Relaxed structures: Pm-3n V3Sb(110) on Fm-3m LaS(100)

3 cells of V3Sb(110) on 6 of LaS(100), with [1-11] along [011]; the film is strained by +3.7% and −2.2% in the plane and −0.1% along its normal. The learned potential PET-MAD placed the film on the substrate, for up to three pairs of terminations. DFT then relaxed up to 6 Å on each side of the interface, with the rest of the substrate held and the rest of the film rigid, and the same atoms of each slab alone.

The interface (24 La, 24 S, 24 Sb and 72 V atoms), relaxed in r2SCAN+rVV10:
144
Lattice="8.2953 0 0 0 12.443 0 0 0 38.4" pbc="T T F"
S 4.146 0.006 7.249
S 8.294 0.006 7.249
S 4.146 4.153 7.249
S 8.294 4.153 7.249
S 4.146 8.301 7.249
S 8.294 8.301 7.249
La 2.072 2.08 7.496
La 6.219 2.08 7.496
La 2.072 6.227 7.496
La 6.219 6.227 7.496
La 2.072 10.375 7.496
La 6.219 10.375 7.496
La 0 0.004 10.293
La 4.148 0.004 10.293
S 2.072 2.078 10.302
S 6.22 2.078 10.302
La 0 4.152 10.293
La 4.148 4.152 10.293
S 2.072 6.226 10.302
S 6.22 6.226 10.302
La 0 8.3 10.293
La 4.148 8.3 10.293
S 2.072 10.374 10.302
S 6.22 10.374 10.302
La 2.077 2.064 13.172
La 6.207 2.078 13.182
S 4.142 4.158 13.224
La 6.222 6.223 13.203
S 0.007 8.289 13.223
La 2.072 10.383 13.172
La 6.237 10.369 13.182
S 8.286 0.011 13.284
S 0.004 4.152 13.289
La 2.074 6.223 13.272
S 4.145 8.295 13.289
S 4.158 12.435 13.284
S 2.048 2 15.992
S 6.102 2.123 16.017
S 6.345 10.32 16.017
S 2.102 10.443 15.992
La 3.99 4.12 16.181
S 6.224 6.222 16.162
La 0.161 8.322 16.178
La 8.234 4.085 16.341
S 2.076 6.221 16.259
La 4.212 8.358 16.339
La 8.233 0.064 16.419
La 4.212 12.379 16.419
V 2.014 2.039 18.318
V 5.493 2.422 18.279
V 5.048 5.963 18.289
V 7.4 6.483 18.289
V 6.955 10.017 18.28
V 2.139 10.402 18.318
V 2.074 6.222 18.745
V 6.224 0.001 19.286
V 7.696 2.028 19.261
V 0.789 4.124 19.319
V 3.367 8.319 19.318
V 4.754 10.414 19.26
V 3.538 3.56 19.746
V 6.237 4.567 19.742
V 6.211 7.875 19.744
V 0.615 8.884 19.744
V 3.474 0.477 19.774
V 0.68 11.966 19.775
Sb 4.145 6.168 20.794
Sb 0.008 6.275 20.794
Sb 1.481 2.008 20.907
Sb 5.513 2.075 20.909
Sb 2.672 10.435 20.906
Sb 6.935 10.369 20.908
V 2.064 4.617 21.628
V 2.09 7.825 21.627
V 7.615 0.499 21.685
V 7.668 3.644 21.692
V 4.781 8.798 21.693
V 4.834 11.944 21.684
V 4.839 4.167 22.51
V 7.609 8.276 22.51
V 2.076 0 22.556
V 6.224 6.222 22.607
V 0.672 10.366 22.65
V 3.481 2.078 22.65
V 6.257 1.576 23.447
V 0.668 2.574 23.424
V 0.714 5.724 23.385
V 3.439 6.718 23.384
V 3.485 9.869 23.424
V 6.192 10.867 23.446
Sb 0.004 0 24.273
Sb 4.149 0.001 24.271
Sb 2.769 4.147 24.273
Sb 6.914 4.149 24.271
Sb 1.384 8.296 24.271
Sb 5.534 8.295 24.273
V 2.087 1.584 25.131
V 4.833 2.562 25.13
V 4.852 5.732 25.131
V 7.598 6.71 25.13
V 7.617 9.879 25.131
V 2.068 10.858 25.13
V 6.223 0.002 26.04
V 7.604 2.076 25.962
V 0.693 4.15 26.04
V 2.074 6.223 25.962
V 3.458 8.297 26.04
V 4.839 10.371 25.962
V 3.44 0.496 26.877
V 3.476 3.653 26.879
V 6.205 4.644 26.877
V 6.241 7.8 26.879
V 0.675 8.791 26.877
V 0.711 11.948 26.879
Sb 1.384 2.077 27.702
Sb 5.531 2.073 27.702
Sb 0.001 6.221 27.702
Sb 4.149 6.224 27.702
Sb 2.766 10.368 27.702
Sb 6.914 10.372 27.702
V 7.553 0.524 28.607
V 7.656 3.626 28.608
V 2.023 4.671 28.607
V 2.126 7.774 28.608
V 4.788 8.819 28.607
V 4.891 11.922 28.608
V 2.073 0.002 29.339
V 4.838 4.15 29.339
V 7.603 8.297 29.339
V 3.457 2.076 29.438
V 6.222 6.224 29.438
V 0.692 10.371 29.438
V 6.184 1.594 30.281
V 0.732 2.558 30.284
V 0.653 5.742 30.281
V 3.497 6.705 30.284
V 3.418 9.889 30.281
V 6.263 10.853 30.284
Sb 0.024 0.014 31.174
Sb 6.892 4.138 31.174
Sb 2.789 4.162 31.174
Sb 1.362 8.285 31.174
Sb 5.554 8.309 31.174
Sb 4.127 12.433 31.174

The strained slab of Pm-3n V3Sb(110) alone (24 Sb and 72 V atoms), relaxed in r2SCAN+rVV10:
96
Lattice="8.2953 0 0 0 12.443 0 0 0 25.92" pbc="T T F"
V 1.893 1.456 6.538
V 5.022 2.675 6.539
V 4.777 5.836 6.531
V 7.738 6.74 6.532
V 7.475 9.821 6.533
V 2.149 10.743 6.53
V 7.607 2.073 7.399
V 0.686 4.184 7.444
V 2.061 6.238 7.405
V 3.466 8.3 7.43
V 4.856 10.351 7.403
V 6.238 12.416 7.444
V 3.401 0.504 7.896
V 3.521 3.645 7.896
V 6.169 4.658 7.901
V 6.258 7.767 7.88
V 0.664 8.823 7.88
V 0.753 11.936 7.902
Sb 1.435 2.064 9.06
Sb 5.486 2.086 9.063
Sb 4.189 6.199 9.071
Sb 8.243 6.257 9.077
Sb 6.972 10.337 9.074
Sb 2.731 10.394 9.073
V 7.576 0.511 9.846
V 7.641 3.638 9.846
V 2.034 4.666 9.841
V 4.887 11.926 9.842
V 2.11 7.784 9.858
V 4.811 8.808 9.857
V 2.076 0.004 10.705
V 4.843 4.147 10.705
V 7.607 8.297 10.724
V 3.459 2.076 10.82
V 6.219 6.223 10.833
V 0.699 10.371 10.833
V 6.266 1.574 11.603
V 0.654 2.577 11.601
V 0.733 5.722 11.61
V 3.42 6.726 11.605
V 3.5 9.868 11.606
V 6.187 10.872 11.609
Sb 0.004 0.001 12.455
Sb 4.15 0.002 12.453
Sb 2.769 4.149 12.455
Sb 6.915 4.15 12.453
Sb 1.385 8.298 12.453
Sb 5.535 8.297 12.455
V 2.088 1.586 13.313
V 4.834 2.564 13.312
V 4.853 5.733 13.313
V 7.599 6.712 13.312
V 7.618 9.881 13.313
V 2.069 10.859 13.312
V 7.605 2.077 14.144
V 2.075 6.225 14.144
V 4.84 10.373 14.144
V 6.224 0.004 14.222
V 0.694 4.151 14.222
V 3.459 8.299 14.222
V 3.441 0.497 15.059
V 3.477 3.654 15.061
V 6.206 4.645 15.059
V 6.242 7.802 15.061
V 0.676 8.793 15.059
V 0.712 11.95 15.061
Sb 1.385 2.078 15.884
Sb 5.532 2.075 15.884
Sb 0.002 6.222 15.884
Sb 4.15 6.226 15.884
Sb 2.767 10.37 15.884
Sb 6.915 10.374 15.884
V 7.554 0.525 16.789
V 7.657 3.628 16.791
V 2.024 4.673 16.789
V 2.127 7.776 16.791
V 4.789 8.821 16.789
V 4.892 11.923 16.791
V 2.074 0.004 17.521
V 4.839 4.151 17.521
V 7.604 8.299 17.521
V 3.458 2.078 17.62
V 6.223 6.225 17.62
V 0.693 10.373 17.62
V 6.184 1.596 18.463
V 0.733 2.559 18.466
V 0.654 5.743 18.463
V 3.498 6.707 18.466
V 3.419 9.891 18.463
V 6.263 10.855 18.466
Sb 0.025 0.016 19.357
Sb 6.893 4.139 19.356
Sb 2.79 4.163 19.357
Sb 1.363 8.287 19.356
Sb 5.555 8.311 19.357
Sb 4.128 12.435 19.356

The interface (24 La, 24 S, 24 Sb and 72 V atoms), relaxed in r2SCAN+rVV10:
144
Lattice="8.2953 0 0 0 12.443 0 0 0 38.4" pbc="T T F"
S 4.146 0.006 6.643
S 8.294 0.006 6.643
S 4.146 4.153 6.643
S 8.294 4.153 6.643
S 4.146 8.301 6.643
S 8.294 8.301 6.643
La 2.072 2.08 6.89
La 6.219 2.08 6.89
La 2.072 6.227 6.89
La 6.219 6.227 6.89
La 2.072 10.375 6.89
La 6.219 10.375 6.89
La 0 0.004 9.687
La 4.148 0.004 9.687
S 2.072 2.078 9.696
S 6.22 2.078 9.696
La 0 4.152 9.687
La 4.148 4.152 9.687
S 2.072 6.226 9.696
S 6.22 6.226 9.696
La 0 8.3 9.687
La 4.148 8.3 9.687
S 2.072 10.374 9.696
S 6.22 10.374 9.696
S 0.008 0.015 12.636
La 2.127 2.083 12.551
La 2.058 6.215 12.648
La 6.267 6.237 12.561
S 4.144 8.284 12.61
La 2.092 10.378 12.622
La 6.236 10.36 12.572
S 4.173 12.421 12.596
La 6.196 2.068 12.666
S 0.005 4.124 12.692
S 0.038 8.309 12.654
S 4.175 4.181 12.768
S 2.359 1.853 15.293
S 6.45 6.252 15.339
S 6.125 10.362 15.392
La 0.11 0.073 15.542
La 4.133 8.33 15.499
S 2.065 10.336 15.632
S 6.174 2.026 15.68
La 0.108 4.068 15.706
S 2.052 6.244 15.712
La 4.286 4.221 15.982
La 0.013 8.233 16.732
La 4.226 12.187 17.037
V 6.289 2.722 18.12
Sb 2.01 3.162 18.077
Sb 4.872 6.992 18.104
Sb 7.508 11.341 18.194
V 2.428 5.864 18.454
V 0.057 1.52 18.872
V 7.944 4.427 18.872
V 2.801 8.911 18.873
V 5.587 9.504 18.871
V 4.143 3.029 19.69
V 5.505 4.925 19.653
V 2.571 1.075 19.751
V 8.156 9.278 19.844
V 1.425 11.385 19.804
V 6.892 7.254 19.855
V 1.226 6.832 20.188
V 4.027 10.729 20.367
V 6.879 2.572 20.545
V 3.966 7.757 20.502
V 1.178 3.49 20.595
V 6.654 11.787 20.606
Sb 3.274 5.158 21.276
Sb 4.714 0.98 21.379
Sb 7.513 5.152 21.445
Sb 0.51 0.927 21.466
Sb 1.965 9.267 21.451
Sb 6.034 9.251 21.485
V 2.654 2.562 22.241
V 5.359 3.569 22.245
V 8.151 7.721 22.244
V 8.146 10.821 22.227
V 2.62 11.859 22.227
V 5.394 6.655 22.252
V 8.155 3.045 23.08
V 2.639 7.172 23.075
V 5.387 11.348 23.075
V 6.754 0.962 23.199
V 1.283 5.111 23.184
V 4.003 9.252 23.204
V 1.256 0.469 23.993
V 4.002 1.454 23.993
V 4.021 4.617 23.993
V 6.767 5.602 23.993
V 6.786 8.764 23.993
V 1.237 9.749 23.993
Sb 1.936 3.037 24.849
Sb 4.701 7.185 24.849
Sb 7.466 11.332 24.849
Sb 6.086 3.036 24.851
Sb 0.555 7.184 24.851
Sb 3.32 11.331 24.851
V 5.404 0.473 25.709
V 8.15 1.451 25.707
V 8.169 4.62 25.709
V 2.62 5.599 25.707
V 2.639 8.768 25.709
V 5.385 9.746 25.707
V 2.618 0.961 26.497
V 5.383 5.109 26.497
V 8.148 9.257 26.497
V 4.011 3.042 26.59
V 6.776 7.19 26.59
V 1.246 11.338 26.59
V 6.795 2.527 27.446
V 1.265 6.675 27.446
V 4.03 10.822 27.446
V 1.234 3.54 27.477
V 3.999 7.687 27.477
V 6.765 11.835 27.477
Sb 4.666 0.973 28.243
Sb 7.431 5.121 28.243
Sb 1.901 9.268 28.243
Sb 0.58 0.96 28.263
Sb 3.345 5.108 28.263
Sb 6.11 9.255 28.263
V 5.33 3.537 29.223
V 8.095 7.684 29.223
V 2.565 11.832 29.223
V 2.668 2.538 29.333
V 5.434 6.685 29.333
V 8.199 10.833 29.333
V 6.764 0.99 29.946
V 8.184 3.061 29.887
V 1.234 5.138 29.946
V 2.654 7.209 29.887
V 3.999 9.286 29.946
V 5.419 11.357 29.887
V 1.063 0.165 30.767
V 4.14 1.324 30.828
V 3.829 4.313 30.767
V 6.905 5.472 30.828
V 6.594 8.46 30.767
V 1.375 9.62 30.828
Sb 6.124 2.983 31.806
Sb 0.594 7.131 31.806
Sb 3.359 11.278 31.806

The strained slab of Pm-3n V3Sb(110) alone (24 Sb and 72 V atoms), relaxed in r2SCAN+rVV10:
96
Lattice="8.2953 0 0 0 12.443 0 0 0 28" pbc="T T F"
Sb 2.078 2.918 7.036
Sb 4.843 7.065 7.036
Sb 7.608 11.213 7.036
V 5.249 0.042 8.05
V 0.139 1.218 8.013
V 8.015 4.19 8.05
V 2.904 5.365 8.012
V 2.485 8.34 8.05
V 5.669 9.513 8.012
V 2.695 0.986 8.923
V 4.165 3.093 8.938
V 5.46 5.135 8.924
V 6.931 7.24 8.937
V 8.225 9.282 8.923
V 1.399 11.388 8.938
V 6.951 2.539 9.527
V 1.421 6.687 9.527
V 4.186 10.834 9.527
V 1.273 3.513 9.611
V 4.038 7.66 9.611
V 6.803 11.808 9.611
Sb 0.605 0.96 10.614
Sb 4.837 0.967 10.563
Sb 3.369 5.107 10.614
Sb 7.602 5.115 10.563
Sb 2.072 9.263 10.563
Sb 6.135 9.255 10.614
V 2.751 2.508 11.402
V 5.464 3.542 11.385
V 5.516 6.655 11.402
V 8.229 7.69 11.385
V 8.281 10.803 11.402
V 2.699 11.838 11.385
V 8.257 3.035 12.24
V 2.727 7.183 12.24
V 5.492 11.331 12.24
V 6.862 0.957 12.357
V 1.331 5.105 12.357
V 4.097 9.253 12.357
V 1.356 0.466 13.144
V 4.102 1.451 13.144
V 4.121 4.613 13.144
V 6.867 5.598 13.144
V 6.886 8.761 13.144
V 1.337 9.746 13.144
Sb 2.036 3.034 14
Sb 6.186 3.033 14.002
Sb 0.656 7.18 14.002
Sb 4.801 7.181 14
Sb 3.421 11.328 14.002
Sb 7.567 11.329 14
V 5.504 0.469 14.86
V 8.251 1.448 14.859
V 8.269 4.617 14.86
V 2.721 5.595 14.859
V 2.739 8.765 14.86
V 5.486 9.743 14.859
V 2.718 0.958 15.649
V 5.484 5.106 15.649
V 8.249 9.253 15.649
V 4.111 3.039 15.741
V 6.876 7.187 15.741
V 1.346 11.334 15.741
V 6.895 2.524 16.598
V 1.335 3.536 16.628
V 1.365 6.671 16.598
V 4.1 7.684 16.628
V 4.13 10.819 16.598
V 6.865 11.832 16.628
Sb 0.68 0.957 17.415
Sb 4.766 0.97 17.395
Sb 3.445 5.104 17.415
Sb 7.531 5.117 17.395
Sb 2.001 9.265 17.395
Sb 6.21 9.252 17.415
V 5.431 3.533 18.374
V 8.196 7.681 18.374
V 2.665 11.829 18.374
V 2.769 2.534 18.484
V 5.534 6.682 18.484
V 0.004 10.83 18.484
V 8.285 3.058 19.039
V 2.755 7.206 19.039
V 5.52 11.353 19.039
V 6.864 0.987 19.097
V 1.334 5.135 19.097
V 4.099 9.282 19.097
V 1.164 0.162 19.919
V 3.929 4.309 19.919
V 6.694 8.457 19.919
V 4.241 1.321 19.979
V 7.006 5.469 19.979
V 1.476 9.617 19.979
Sb 6.225 2.98 20.957
Sb 0.695 7.127 20.957
Sb 3.46 11.275 20.957
